Relaxed surfaces of CuNiO2 (R-3m)

Miller indices refer to the conventional cell with roughly a = 2.9 Å, c = 16.9 Å. A slab's termination, or an adsorbate's site, needn't be the most stable one. Unless it was free, the lattice is the bulk crystal's, which may come from another functional.

A (01-12) slab (5 Cu, 5 Ni and 10 O atoms, net moment 5 μB), relaxed in r2SCAN:
20
Lattice="2.9139 0 0 0 5.8576 0 0 0 24.8464" pbc="T T F"
O 0 2.684 7.124
Ni 1.457 1.579 7.6
Cu 0 4.406 7.665
O 0 0.35 7.985
O 1.457 1.967 9.551
Ni 0 0.78 9.991
Cu 1.457 3.719 9.995
O 1.457 5.449 10.523
O 0 1.221 11.955
Ni 1.457 0.03 12.423
Cu 0 2.959 12.423
O 0 4.696 12.892
O 1.457 0.468 14.323
Cu 1.457 2.198 14.851
Ni 0 5.137 14.855
O 1.457 3.95 15.295
O 0 5.567 16.862
Cu 0 1.511 17.181
Ni 1.457 4.338 17.246
O 0 3.233 17.723
